Relaxed structures from a DFT study of the reaction Si-H + HF → Si-F + H2 of one molecule with one Si-H bond in hydrogenated amorphous silicon carbonitride (SiCN:H) with 21% H (modelled as Si46N32C26H28)

They can include metastable forms, forms that only their symmetry keeps from distorting, and reference structures, such as a clean host or a free molecule. Many lattices were held, and may come from another functional. Learned potentials proposed many of the starting structures, and made any amorphous part.

A cell of the film with the gas or its products, at a minimum along the reaction's path (26 C, 1 F, 29 H, 32 N and 46 Si atoms), relaxed in r2SCAN+rVV10:
134
Lattice="11.1336 0.1343 0.0898 0.134 11.1444 -0.0813 0.0886 -0.0813 11.3627" pbc="T T T"
H 10.118 2.325 0.081
H 3.138 3.115 0.117
C 9.518 6.194 0.164
H 4.291 6.559 0.28
H 1.097 1.573 0.431
H 10.241 5.404 0.399
Si 7.755 5.826 0.418
C 10.988 10.047 0.49
C 4.755 10.6 0.512
H 8.728 1.338 0.58
Si 1.566 10.323 0.692
N 6.947 7.314 0.864
C 8.163 10.1 0.854
Si 6.249 3.432 1.036
C 9.68 7.482 1.023
Si 3.463 1.046 1.061
Si 6.613 11.103 1.1
C 1.597 0.944 1.178
Si 4.081 8.812 1.285
N 7.602 4.457 1.495
N 6.427 1.765 1.56
Si 7.982 8.423 1.612
Si 9.827 10.49 1.798
H 4.99 5.296 1.887
H 1.063 6.215 1.964
C 2.458 9.384 2.049
H 3.974 3.907 2.197
C 5.016 4.246 2.23
N 10.183 0.831 2.618
Si 10.117 7.187 2.696
N 6.395 10.809 2.732
N 0.507 6.291 2.815
N 4.818 8.187 2.764
Si 0.866 1.217 2.919
C 3.806 1.233 2.861
Si 5.595 1.19 3.023
Si 8.419 4.564 3.085
N 10.448 9.056 3.118
N 9.883 3.698 3.172
N 1.736 2.991 3.301
N 8.833 6.219 3.402
Si 1.125 9.227 3.425
Si 3.26 10.663 3.361
Si 5.89 9.405 3.468
C 7.562 8.601 3.588
Si 9.615 2.014 3.664
H 10.056 9.289 4.043
H 8.169 9.4 4.016
C 1.499 10.931 3.952
Si 0.337 3.717 4.082
Si 5.549 4.512 4.069
N 3.028 6.095 4.094
Si 3.151 2.452 4.181
Si 4.33 7.239 4.194
Si 1.374 6.494 4.274
Si 7.612 6.959 4.431
C 5.853 6.296 4.511
C 4.57 10.145 4.549
N 11.05 2.235 4.637
C 7.267 3.929 4.582
N 5.797 1.492 4.665
N 1.266 8.151 4.779
N 8.679 1.444 5.038
C 4.248 3.75 5.248
Si 7.158 2.187 5.353
Si 4.586 0.581 5.547
Si 2.919 5.001 5.491
C 0.938 5.083 5.452
N 2.973 1.352 5.559
H 5.809 6.143 5.605
H 8.03 10.634 5.696
Si 1.552 0.309 5.757
Si 10.064 1.992 6.027
N 8.231 6.44 6.006
C 3.875 7.889 6.045
H 10.115 4.386 6.064
H 6.376 8.717 6.129
Si 5.002 9.308 6.136
H 7.771 10.062 6.101
Si 7.833 4.736 6.25
Si 2.119 8.475 6.302
N 0.135 0.841 6.63
C 9.44 3.699 6.591
H 4.182 7.071 6.703
N 2.271 10.153 6.687
H 3.149 5.561 6.843
H 7.92 6.997 6.805
F 10.067 9.323 6.879
N 6.485 2.121 6.991
Si 5.31 3.436 7.049
C 5.078 10.934 7.072
Si 0.549 5.803 7.421
N 6.501 4.664 7.484
C 1.042 7.663 7.649
H 8.859 11.118 7.814
Si 3.38 10.804 7.91
Si 6.333 0.698 8.031
H 2.546 2.027 8.136
H 1.584 4.991 8.123
Si 0.419 0.873 8.31
Si 10.807 9.058 8.298
Si 9.804 3.839 8.36
N 4.39 3.172 8.495
N 10.263 5.522 8.539
H 1.712 7.559 8.525
C 2.22 1.108 8.624
H 3.604 3.811 8.618
C 8.018 0.276 8.683
N 10.477 2.297 8.841
N 11.213 10.636 9.01
N 3.922 9.715 9.124
N 8.373 3.509 9.253
Si 6.944 4.458 9.275
Si 8.859 1.856 9.497
N 5.538 0.844 9.613
C 9.643 8.34 9.569
H 2.396 1.243 9.696
Si 9.267 6.513 9.661
H 3.196 9.329 9.723
C 7.353 6.097 9.939
Si 4.935 2.409 9.999
N 6.649 9.206 9.998
Si 8.376 9.852 10.012
Si 5.252 10.338 10.086
H 3.741 7.565 10.408
Si 10.293 10.909 10.501
N 6.073 3.559 10.616
Si 6.322 7.582 10.65
H 0.87 7.445 10.791
H 2.34 9.91 10.804
C 9.526 1.446 11.139
C 4.486 7.484 11.207
Si 10.724 8.312 11.174
N 3.795 2.217 11.256

A cell of the film after the reaction, with the volatile product taken out (26 C, 1 F, 27 H, 32 N and 46 Si atoms), relaxed in r2SCAN+rVV10:
132
Lattice="11.1336 0.1343 0.0898 0.134 11.1444 -0.0813 0.0886 -0.0813 11.3627" pbc="T T T"
H 3.157 3.08 0.089
C 9.536 6.201 0.178
H 1.143 1.535 0.339
H 4.342 6.568 0.26
H 10.252 5.405 0.415
Si 7.77 5.854 0.447
H 8.57 1.379 0.546
C 10.964 10.052 0.507
C 4.805 10.593 0.504
Si 1.565 10.28 0.643
N 6.994 7.371 0.873
Si 3.5 1.016 1.034
C 9.703 7.484 1.041
C 1.637 0.903 1.088
Si 6.258 3.446 1.051
C 8.241 10.171 1.061
Si 6.672 11.115 1.146
Si 4.109 8.813 1.289
N 7.607 4.479 1.515
N 6.43 1.78 1.587
Si 8.027 8.469 1.665
H 4.98 5.303 1.896
Si 9.849 10.523 1.86
H 1.069 6.203 1.98
C 2.466 9.38 2.029
H 3.976 3.903 2.195
C 5.015 4.253 2.234
N 10.257 0.899 2.608
Si 10.133 7.195 2.717
N 6.324 10.813 2.749
Si 0.915 1.202 2.802
C 3.781 1.24 2.845
N 0.518 6.29 2.833
N 4.827 8.187 2.778
Si 5.567 1.204 3.027
Si 8.429 4.567 3.112
N 9.89 3.698 3.213
N 10.474 9.045 3.159
N 1.678 2.954 3.262
N 8.841 6.228 3.421
Si 1.14 9.224 3.424
Si 3.253 10.664 3.354
Si 5.883 9.408 3.496
Si 9.675 2.016 3.727
C 7.56 8.617 3.657
C 1.489 10.945 3.922
Si 0.326 3.709 4.118
Si 5.549 4.509 4.074
N 3.041 6.1 4.109
H 10.092 9.266 4.091
H 8.163 9.419 4.096
Si 3.111 2.451 4.161
Si 4.345 7.24 4.208
Si 1.389 6.499 4.286
C 5.861 6.288 4.522
Si 7.618 6.961 4.459
C 7.266 3.925 4.593
C 4.539 10.154 4.558
N 5.77 1.505 4.668
N 11.047 2.282 4.774
N 1.304 8.159 4.785
N 8.675 1.406 5.045
C 4.234 3.746 5.241
Si 7.16 2.175 5.337
Si 4.538 0.603 5.534
N 2.925 1.37 5.546
Si 2.928 5.009 5.504
C 0.95 5.088 5.465
H 5.81 6.134 5.615
Si 1.496 0.324 5.742
N 8.226 6.43 6.033
Si 10.023 1.978 6.094
H 10.078 4.351 6.067
C 3.917 7.905 6.064
H 6.435 8.863 6.14
Si 5.015 9.351 6.142
Si 7.813 4.731 6.274
Si 2.15 8.484 6.305
C 9.399 3.694 6.626
N 0.074 0.766 6.667
H 4.222 7.092 6.729
N 2.258 10.167 6.683
H 7.921 6.993 6.83
H 3.173 5.573 6.852
F 10.091 9.289 6.862
N 6.497 2.139 6.979
Si 5.303 3.434 7.049
C 5.039 10.984 7.064
Si 0.57 5.789 7.428
N 6.474 4.673 7.504
H 8.826 11.17 7.521
C 1.076 7.656 7.65
Si 3.359 10.823 7.908
Si 6.319 0.71 7.978
H 2.457 2.015 8.118
H 1.604 4.98 8.134
Si 0.375 0.823 8.344
Si 10.833 9.04 8.287
Si 9.798 3.833 8.38
C 8.039 0.221 8.467
N 4.392 3.13 8.492
H 1.742 7.552 8.529
C 2.178 1.097 8.639
H 3.578 3.732 8.617
N 10.287 5.502 8.562
N 10.46 2.278 8.853
N 3.951 9.752 9.12
N 11.122 10.612 9.066
N 8.352 3.492 9.246
Si 6.939 4.465 9.289
Si 8.827 1.826 9.434
C 9.639 8.309 9.511
N 5.632 0.85 9.611
H 2.379 1.265 9.7
Si 9.281 6.495 9.666
H 3.246 9.349 9.732
Si 8.347 9.816 9.67
Si 4.973 2.402 9.996
C 7.37 6.098 9.959
N 6.687 9.219 9.965
Si 5.291 10.361 10.078
H 3.79 7.582 10.4
N 6.073 3.575 10.627
Si 10.124 10.848 10.566
H 0.837 7.473 10.748
Si 6.367 7.601 10.661
H 2.307 9.793 10.761
C 9.387 1.407 11.113
N 3.83 2.19 11.238
C 4.53 7.5 11.203
Si 10.696 8.325 11.175
H 10.1 2.187 11.39

A cell of the film with the gas or its products, at a minimum along the reaction's path (26 C, 1 F, 29 H, 32 N and 46 Si atoms), relaxed in r2SCAN+rVV10:
134
Lattice="11.1336 0.1343 0.0898 0.134 11.1444 -0.0813 0.0886 -0.0813 11.3627" pbc="T T T"
C 9.535 6.24 0.112
H 4.329 6.606 0.185
H 1.147 1.576 0.263
H 10.257 5.449 0.342
Si 7.77 5.893 0.382
C 10.962 10.09 0.449
C 4.806 10.633 0.44
H 8.576 1.431 0.481
Si 1.565 10.315 0.577
N 6.993 7.411 0.807
C 1.639 0.94 1.01
Si 3.5 1.06 0.964
Si 6.253 3.489 0.987
C 9.702 7.524 0.976
C 8.239 10.214 0.998
Si 6.669 11.156 1.082
Si 4.108 8.852 1.223
N 6.424 1.821 1.521
N 7.606 4.519 1.453
Si 8.027 8.509 1.598
H 4.974 5.343 1.83
Si 9.848 10.566 1.798
H 1.05 6.158 1.919
C 2.467 9.42 1.966
H 3.972 3.941 2.119
C 5.009 4.293 2.169
N 10.259 0.942 2.55
Si 10.133 7.231 2.65
Si 0.921 1.239 2.719
N 4.827 8.227 2.713
N 6.322 10.856 2.687
C 3.776 1.279 2.779
N 0.519 6.332 2.772
Si 5.561 1.246 2.962
Si 8.427 4.605 3.05
N 10.472 9.082 3.094
N 1.667 2.987 3.2
N 9.888 3.735 3.16
Si 3.251 10.704 3.288
N 8.842 6.267 3.362
Si 1.139 9.263 3.356
Si 5.88 9.45 3.43
C 7.557 8.657 3.59
Si 9.681 2.054 3.677
C 1.484 10.986 3.852
Si 5.543 4.547 4.007
H 10.088 9.304 4.024
H 8.161 9.461 4.025
Si 3.104 2.489 4.095
Si 0.32 3.745 4.062
N 3.039 6.142 4.051
Si 4.344 7.282 4.143
Si 1.387 6.542 4.223
Si 7.614 7.001 4.392
C 7.261 3.965 4.529
C 5.858 6.327 4.457
C 4.536 10.195 4.493
N 5.765 1.548 4.604
N 11.042 2.329 4.738
N 1.293 8.2 4.725
N 8.671 1.444 4.988
C 4.229 3.786 5.178
Si 7.155 2.215 5.273
C 0.95 5.131 5.409
Si 2.93 5.052 5.445
Si 4.533 0.645 5.469
N 2.917 1.409 5.481
H 5.806 6.172 5.55
Si 1.485 0.364 5.675
Si 10.011 2.018 6.047
H 10.063 4.393 5.994
N 8.216 6.479 5.977
C 3.917 7.947 5.997
H 6.433 8.906 6.076
Si 5.012 9.394 6.077
Si 7.802 4.773 6.209
Si 2.15 8.525 6.242
C 9.386 3.744 6.564
N 2.255 10.208 6.616
N 11.187 0.914 6.694
H 4.221 7.133 6.663
H 3.175 5.612 6.796
H 7.854 7.024 6.764
N 6.496 2.18 6.916
H 10.148 9.391 6.89
Si 5.299 3.473 6.988
C 5.038 11.027 6.998
Si 0.558 5.841 7.341
N 6.468 4.716 7.44
H 8.701 0.063 7.535
C 1.077 7.69 7.584
Si 3.357 10.87 7.841
Si 6.322 0.749 7.913
H 2.457 2.064 8.032
H 1.608 5.029 8.057
Si 10.817 9.103 8.193
Si 0.375 0.863 8.28
Si 9.791 3.875 8.315
C 8.045 0.256 8.399
N 4.393 3.17 8.433
N 10.31 5.536 8.515
H 1.734 7.582 8.47
C 2.176 1.15 8.56
H 3.602 3.798 8.585
N 10.459 2.323 8.777
N 11.135 10.664 9.024
N 3.948 9.803 9.057
N 8.349 3.531 9.18
Si 6.934 4.503 9.228
Si 8.829 1.865 9.368
C 9.635 8.353 9.445
N 5.642 0.89 9.547
H 2.378 1.328 9.62
Si 9.277 6.541 9.604
Si 8.35 9.853 9.613
H 1.36 4.741 9.668
H 3.241 9.403 9.67
Si 4.972 2.44 9.935
C 7.368 6.137 9.893
N 6.686 9.259 9.9
Si 5.292 10.403 10.014
H 3.788 7.63 10.332
F 1.693 4.469 10.511
Si 10.13 10.891 10.506
N 6.074 3.613 10.565
Si 6.363 7.641 10.596
H 0.835 7.513 10.679
H 2.302 9.812 10.698
C 9.394 1.451 11.047
C 4.527 7.54 11.135
Si 10.695 8.365 11.107
N 3.823 2.225 11.166
H 10.108 2.232 11.318
H 3.157 2.99 11.285

A cell of the film with the gas or its products, at a minimum along the reaction's path (26 C, 1 F, 29 H, 32 N and 46 Si atoms), relaxed in r2SCAN+rVV10:
134
Lattice="11.1336 0.1343 0.0898 0.134 11.1444 -0.0813 0.0886 -0.0813 11.3627" pbc="T T T"
H 3.124 3.142 0.02
C 9.53 6.238 0.065
H 4.306 6.608 0.168
H 1.114 1.617 0.298
H 10.266 5.456 0.287
Si 7.768 5.885 0.34
H 8.568 1.415 0.444
C 10.953 10.09 0.407
C 4.784 10.639 0.414
Si 1.548 10.344 0.553
N 6.978 7.392 0.778
Si 3.475 1.079 0.941
C 9.69 7.524 0.93
C 1.604 0.966 1.033
Si 6.256 3.481 0.954
C 8.214 10.195 0.951
Si 6.652 11.149 1.047
F 1.919 4.3 1.095
Si 4.093 8.852 1.19
N 7.613 4.508 1.411
N 6.428 1.815 1.491
Si 8.013 8.493 1.559
Si 9.822 10.541 1.748
H 5.001 5.342 1.803
H 0.993 5.86 1.938
C 2.459 9.433 1.929
H 1.886 3.679 2.066
H 3.987 3.966 2.073
C 5.028 4.292 2.145
N 10.212 0.913 2.521
Si 10.145 7.221 2.596
Si 0.849 1.201 2.747
N 0.535 6.348 2.722
N 4.811 8.225 2.682
N 6.309 10.852 2.653
C 3.773 1.301 2.756
Si 5.562 1.247 2.93
Si 8.415 4.614 3.008
N 9.877 3.742 3.136
N 10.473 9.066 3.051
N 1.679 3.052 3.171
N 8.835 6.27 3.311
Si 1.138 9.242 3.317
Si 3.243 10.71 3.251
Si 5.869 9.444 3.397
Si 9.644 2.054 3.619
C 7.548 8.656 3.554
C 1.479 10.964 3.837
Si 5.548 4.549 3.98
N 3.039 6.125 4.027
H 10.084 9.281 3.981
H 8.153 9.462 3.981
Si 3.139 2.498 4.091
Si 0.286 3.769 4.054
Si 4.339 7.272 4.109
Si 1.386 6.526 4.179
C 5.859 6.327 4.426
Si 7.616 7.001 4.352
C 7.263 3.962 4.495
C 4.525 10.196 4.46
N 5.768 1.541 4.574
N 11.064 2.293 4.63
N 1.29 8.184 4.687
N 8.674 1.451 4.955
Si 7.152 2.215 5.248
C 4.237 3.787 5.159
Si 4.536 0.637 5.44
Si 2.922 5.045 5.423
C 0.944 5.119 5.38
N 2.913 1.41 5.451
H 5.812 6.179 5.52
Si 1.5 0.343 5.653
N 8.228 6.472 5.929
Si 10.037 2.015 5.981
H 10.09 4.412 5.979
C 3.911 7.939 5.962
H 6.424 8.903 6.037
Si 5.003 9.387 6.043
Si 7.817 4.769 6.169
Si 2.141 8.508 6.21
C 9.415 3.732 6.514
N 0.077 0.807 6.562
H 4.219 7.126 6.626
N 2.254 10.194 6.59
H 7.892 7.02 6.724
H 3.161 5.607 6.772
H 10.143 9.393 6.847
N 6.489 2.175 6.888
Si 5.302 3.476 6.961
C 5.03 11.019 6.97
Si 0.564 5.83 7.346
N 6.479 4.712 7.399
H 8.68 0.06 7.512
C 1.069 7.689 7.555
Si 3.352 10.857 7.817
Si 6.308 0.747 7.892
H 2.465 2.057 8.008
H 1.59 5.013 8.05
Si 0.374 0.87 8.247
Si 10.807 9.101 8.152
Si 9.793 3.873 8.277
C 8.028 0.255 8.379
N 4.389 3.182 8.403
H 1.726 7.592 8.441
C 2.177 1.143 8.533
H 3.584 3.795 8.535
N 10.27 5.544 8.455
N 10.452 2.319 8.745
N 3.939 9.786 9.028
N 11.128 10.667 8.975
N 8.345 3.529 9.136
Si 6.932 4.5 9.193
Si 8.823 1.865 9.335
C 9.623 8.356 9.406
N 5.61 0.89 9.517
H 2.374 1.32 9.594
Si 9.266 6.541 9.56
H 3.234 9.37 9.632
Si 8.34 9.852 9.595
Si 4.95 2.445 9.914
C 7.356 6.136 9.857
N 6.671 9.257 9.879
Si 5.275 10.4 9.989
H 3.772 7.623 10.306
N 6.073 3.605 10.534
Si 10.131 10.895 10.459
H 0.833 7.518 10.633
Si 6.348 7.633 10.567
H 2.308 9.912 10.665
C 9.387 1.449 11.013
N 3.801 2.248 11.148
C 4.513 7.537 11.108
Si 10.693 8.361 11.062
H 10.096 2.233 11.291

A cell of the film with the gas or its products, at a minimum along the reaction's path (26 C, 1 F, 29 H, 32 N and 46 Si atoms), relaxed in r2SCAN+rVV10:
134
Lattice="11.1336 0.1343 0.0898 0.134 11.1444 -0.0813 0.0886 -0.0813 11.3627" pbc="T T T"
H 3.122 3.13 0.038
C 9.532 6.268 0.146
H 1.138 1.604 0.316
H 4.349 6.629 0.252
H 10.251 5.473 0.375
Si 7.768 5.917 0.42
H 8.565 1.467 0.52
C 10.958 10.122 0.488
C 4.797 10.656 0.476
Si 1.561 10.346 0.615
N 6.993 7.435 0.848
Si 3.498 1.083 1.008
Si 6.252 3.508 1.021
C 9.704 7.549 1.013
C 8.239 10.241 1.044
C 1.635 0.971 1.062
Si 6.666 11.179 1.119
Si 4.101 8.876 1.262
N 7.605 4.539 1.487
N 6.423 1.843 1.561
Si 8.026 8.535 1.638
Si 9.846 10.594 1.841
H 4.978 5.367 1.866
H 1.063 6.259 1.976
C 2.461 9.446 2.003
H 3.97 3.968 2.157
C 5.009 4.316 2.202
N 10.257 0.97 2.597
Si 10.124 7.255 2.69
N 4.82 8.248 2.75
N 6.312 10.874 2.72
Si 0.917 1.27 2.771
C 3.776 1.303 2.821
N 0.505 6.346 2.824
Si 5.562 1.266 3.003
Si 8.422 4.626 3.087
N 10.467 9.112 3.131
N 1.67 3.02 3.248
N 9.886 3.762 3.206
Si 3.25 10.727 3.33
N 8.831 6.29 3.396
Si 1.133 9.295 3.394
Si 5.875 9.468 3.467
C 7.552 8.678 3.629
Si 9.682 2.082 3.726
C 1.483 11.013 3.894
Si 5.537 4.567 4.043
Si 3.109 2.512 4.134
Si 0.319 3.782 4.111
N 3.023 6.169 4.082
H 10.083 9.332 4.062
H 8.154 9.481 4.069
Si 4.332 7.303 4.179
Si 1.374 6.579 4.276
Si 7.603 7.021 4.428
C 5.846 6.347 4.493
C 4.537 10.213 4.532
N 5.77 1.561 4.645
C 7.255 3.984 4.566
N 11.047 2.36 4.782
N 1.288 8.241 4.762
N 8.677 1.466 5.037
C 4.217 3.802 5.202
Si 7.157 2.235 5.317
Si 4.539 0.659 5.511
N 2.927 1.417 5.516
Si 2.928 5.083 5.484
C 0.943 5.196 5.479
H 5.795 6.193 5.586
Si 1.492 0.376 5.719
H 10.058 4.42 6.03
N 8.209 6.499 6.008
C 3.906 7.969 6.036
Si 10.02 2.042 6.095
H 6.426 8.918 6.116
Si 5.007 9.41 6.117
Si 7.799 4.795 6.246
Si 2.141 8.552 6.281
C 9.385 3.766 6.599
N 0.068 0.803 6.651
H 4.212 7.159 6.704
N 2.262 10.227 6.657
H 1.969 2.877 6.777
H 3.241 5.643 6.807
H 7.862 7.047 6.799
H 10.1 9.425 6.928
N 6.486 2.201 6.957
Si 5.29 3.496 7.025
C 5.033 11.041 7.043
H 1.571 3.35 7.192
Si 0.533 5.917 7.405
N 6.462 4.736 7.476
H 8.687 0.095 7.576
C 1.045 7.748 7.616
Si 3.36 10.857 7.896
Si 6.312 0.771 7.956
Si 10.786 9.144 8.224
Si 0.375 0.886 8.33
Si 9.791 3.912 8.347
F 1.659 5.139 8.308
C 8.036 0.287 8.444
H 2.55 2.047 8.475
N 4.375 3.198 8.467
N 10.266 5.589 8.512
H 1.692 7.633 8.508
H 3.59 3.84 8.597
C 2.17 1.064 8.732
N 10.458 2.354 8.812
N 3.97 9.767 9.086
N 11.101 10.694 9.058
N 8.351 3.564 9.217
Si 6.932 4.529 9.262
Si 8.829 1.898 9.405
C 9.622 8.384 9.488
N 5.617 0.91 9.583
Si 9.267 6.573 9.638
H 3.265 9.366 9.7
Si 8.342 9.882 9.655
H 2.269 0.977 9.817
C 7.361 6.163 9.932
N 6.685 9.284 9.948
Si 4.96 2.466 9.967
Si 5.286 10.415 10.052
H 3.784 7.62 10.381
N 6.07 3.634 10.597
Si 6.361 7.663 10.638
Si 10.114 10.921 10.551
H 0.833 7.55 10.713
H 2.31 9.862 10.734
C 9.385 1.483 11.087
Si 10.69 8.398 11.142
N 3.826 2.258 11.216
C 4.526 7.556 11.183
H 10.102 2.261 11.36

A cell of the film after the reaction, with the volatile product taken out (26 C, 1 F, 27 H, 32 N and 46 Si atoms), relaxed in r2SCAN+rVV10:
132
Lattice="11.1336 0.1343 0.0898 0.134 11.1444 -0.0813 0.0886 -0.0813 11.3627" pbc="T T T"
H 3.136 3.135 0.049
C 9.535 6.263 0.152
H 4.338 6.632 0.238
H 1.138 1.591 0.312
H 10.25 5.466 0.385
Si 7.769 5.916 0.423
H 8.571 1.45 0.527
C 10.96 10.114 0.494
C 4.801 10.657 0.485
Si 1.562 10.339 0.626
N 6.993 7.433 0.851
Si 3.497 1.08 1.012
Si 6.254 3.51 1.028
C 9.706 7.543 1.021
C 8.237 10.235 1.042
C 1.635 0.965 1.064
Si 6.668 11.179 1.126
Si 4.105 8.876 1.269
N 7.606 4.541 1.493
N 6.424 1.844 1.566
Si 8.025 8.531 1.644
Si 9.845 10.588 1.843
H 4.976 5.367 1.873
H 1.064 6.242 1.989
C 2.463 9.441 2.014
H 3.972 3.966 2.168
C 5.01 4.316 2.21
N 10.255 0.964 2.594
Si 10.126 7.252 2.698
N 6.321 10.879 2.73
Si 0.915 1.265 2.775
C 3.775 1.304 2.825
N 0.506 6.341 2.837
N 4.824 8.25 2.758
Si 5.56 1.268 3.007
Si 8.423 4.627 3.093
N 10.469 9.105 3.139
N 1.67 3.018 3.247
N 9.886 3.761 3.203
Si 3.248 10.728 3.335
N 8.832 6.289 3.403
Si 1.135 9.287 3.408
Si 5.878 9.473 3.475
C 7.553 8.678 3.635
Si 9.676 2.079 3.717
C 1.482 11.009 3.901
Si 3.105 2.514 4.142
Si 0.32 3.773 4.109
Si 5.541 4.569 4.051
N 3.03 6.168 4.092
H 10.083 9.327 4.069
H 8.157 9.481 4.072
Si 4.337 7.305 4.188
Si 1.379 6.567 4.287
Si 7.607 7.022 4.436
C 5.851 6.348 4.501
C 4.535 10.221 4.537
N 5.765 1.569 4.648
C 7.259 3.987 4.571
N 11.042 2.35 4.772
N 1.288 8.228 4.779
N 8.67 1.466 5.028
C 4.226 3.803 5.214
Si 7.155 2.237 5.317
Si 4.532 0.67 5.514
N 2.916 1.431 5.526
Si 2.94 5.08 5.492
C 0.953 5.16 5.483
H 5.8 6.193 5.594
Si 1.486 0.385 5.724
H 10.062 4.411 6.037
N 8.214 6.499 6.016
C 3.918 7.976 6.042
Si 10.012 2.038 6.085
H 6.433 8.935 6.119
Si 5.012 9.422 6.121
Si 7.803 4.794 6.252
Si 2.15 8.545 6.295
C 9.387 3.759 6.605
N 11.187 0.94 6.739
H 4.228 7.168 6.71
N 2.251 10.228 6.667
H 3.239 5.668 6.808
H 7.867 7.046 6.808
H 10.16 9.41 6.936
N 6.496 2.204 6.96
Si 5.296 3.497 7.032
C 5.034 11.052 7.044
Si 0.548 5.86 7.399
N 6.468 4.738 7.481
H 8.696 0.09 7.582
C 1.08 7.697 7.635
Si 3.354 10.894 7.888
Si 6.317 0.774 7.959
H 2.443 2.089 8.077
F 1.633 4.941 8.22
Si 10.822 9.122 8.242
Si 0.371 0.888 8.326
C 8.04 0.281 8.447
Si 9.793 3.9 8.356
N 4.385 3.195 8.472
N 10.278 5.575 8.523
H 1.735 7.579 8.521
C 2.173 1.173 8.606
H 3.55 3.771 8.582
N 10.453 2.345 8.824
N 3.947 9.824 9.101
N 11.134 10.687 9.069
N 8.349 3.559 9.225
Si 6.934 4.53 9.268
Si 8.826 1.892 9.414
C 9.634 8.379 9.492
N 5.633 0.915 9.592
Si 9.277 6.566 9.641
H 2.373 1.353 9.666
H 3.243 9.413 9.709
Si 8.349 9.878 9.658
C 7.366 6.164 9.935
N 6.684 9.285 9.947
Si 4.966 2.468 9.972
Si 5.288 10.427 10.059
H 3.787 7.647 10.379
N 6.07 3.638 10.605
Si 6.363 7.666 10.64
Si 10.129 10.916 10.551
H 0.837 7.542 10.726
H 2.305 9.847 10.747
C 9.387 1.474 11.093
N 3.824 2.253 11.214
C 4.527 7.564 11.182
Si 10.694 8.39 11.152
H 10.099 2.257 11.367

A cell of the film with the gas or its products, at a minimum along the reaction's path (26 C, 1 F, 29 H, 32 N and 46 Si atoms), relaxed in r2SCAN+rVV10:
134
Lattice="11.3335 0.0023 -0.0803 0.0021 11.3326 0.0532 -0.0801 0.0533 11.3846" pbc="T T T"
C 6.951 3.212 0.14
H 10.35 8.062 0.122
N 0.34 1.19 0.218
F 7.312 7.557 0.281
H 0.276 5.031 0.408
Si 2.761 4.599 0.601
H 6.869 4.16 0.684
Si 10.513 4.104 0.826
H 2.697 10.928 0.823
H 8.473 5.589 1.037
C 2.55 2.893 1.058
N 7.071 0.042 1.279
N 4.906 1.456 1.336
N 9.194 1.549 1.359
Si 6.534 1.803 1.431
C 10.186 10.437 1.451
Si 10.877 1.156 1.66
H 1.57 3.061 1.653
C 9.103 4.987 1.702
N 11.221 3.065 1.974
Si 8.654 11.33 1.973
C 2.621 5.488 2.242
H 10.561 9.717 2.197
Si 3.739 2.204 2.331
H 1.676 6.056 2.261
H 9.617 5.722 2.356
H 3.41 6.247 2.37
H 6.579 8.22 2.443
N 7.044 2.597 2.836
H 1.969 0.659 2.879
N 2.982 0.781 2.904
Si 8.093 4.079 3.04
H 6.104 5.348 2.981
H 8.246 8.307 3.009
C 7.198 8.331 3.341
H 2.345 8.551 3.335
C 11.217 0.943 3.604
Si 10.939 2.852 3.633
N 4.227 3.372 3.627
C 6.773 5.131 3.842
C 8.298 11.262 3.773
Si 2.757 4.388 3.889
N 4.952 9.987 3.944
Si 7.879 1.774 4.144
Si 6.775 10 4.114
C 9.171 3.173 4.282
N 2.522 8.491 4.338
Si 3.785 11.314 4.254
C 1.33 3.318 4.544
Si 10.131 11.009 4.495
Si 6.925 6.936 4.574
Si 5.713 3.684 4.685
H 4.676 0.996 4.805
H 2.435 6.472 4.808
Si 4.224 8.658 4.862
N 10.865 9.392 4.883
Si 1.216 1.386 5.008
N 2.949 5.624 5.089
N 5.236 7.221 5.125
N 6.745 2.249 5.429
C 2.276 11.17 5.401
Si 1.345 9.275 5.463
N 8.329 7.243 5.665
N 6.944 10.089 5.84
N 10.502 4.756 5.945
Si 9.854 8.213 5.87
N 9.697 0.181 6.019
Si 9.027 3.918 6.017
Si 4.307 6.021 6.064
H 10.915 7.234 6.056
Si 0.649 3.858 6.226
N 5.157 4.534 6.17
H 10.589 5.575 6.535
C 4.095 9.275 6.556
Si 8.389 10.569 6.645
C 0.475 2.025 6.654
H 3.348 3.078 6.726
N 7.775 4.881 6.877
N 1.545 8.509 6.972
Si 5.687 10.046 7.027
Si 3.091 10.808 7.015
Si 10.197 1.439 7.077
Si 7.381 1.892 7.076
N 8.96 2.589 7.093
Si 8.404 6.421 7.247
H 1.631 5.825 7.374
C 9.168 9.099 7.437
Si 6.222 4.353 7.516
H 9.826 6.413 7.631
N 7.713 0.291 7.725
C 3.198 2.722 7.75
C 1.231 4.868 7.711
N 3.878 6.646 7.713
Si 3.08 8.254 7.663
C 4.645 0.039 7.846
Si 1.664 1.687 8.023
H 10.11 9.369 7.984
C 6.256 2.683 8.17
H 0.293 5.093 8.244
Si 4.651 1.785 8.341
C 1.778 11.172 8.313
N 6.233 9.257 8.493
N 7.751 7.013 8.724
C 10.318 0.813 8.844
Si 7.843 8.707 8.808
Si 0.129 10.779 8.835
Si 2.279 3.949 8.905
N 5.62 4.892 9.11
Si 8.662 0.156 9.168
H 7.038 6.49 9.226
Si 4.383 6.068 9.298
N 3.347 9.066 9.332
Si 4.886 9.996 9.281
H 7.116 1.641 9.561
C 1.295 2.56 9.628
Si 5.905 3.293 9.912
Si 2.156 10.208 9.918
N 4.612 2.09 10.089
Si 10.969 2.088 10.136
H 2.171 6.037 10.147
C 2.917 5.216 10.225
H 4.854 7.172 10.152
N 0.369 9.806 10.203
C 8.488 9.829 10.22
C 7.772 1.165 10.278
N 5.43 10.719 10.727
N 9.877 3.296 10.757
Si 7.09 10.961 11.078
C 2.772 0.075 11.15
Si 4.46 0.759 11.19
Si 1.853 1.693 11.191
Si 10.211 9.574 11.209
Si 8.504 2.421 11.331
H 7.78 8.296 11.299
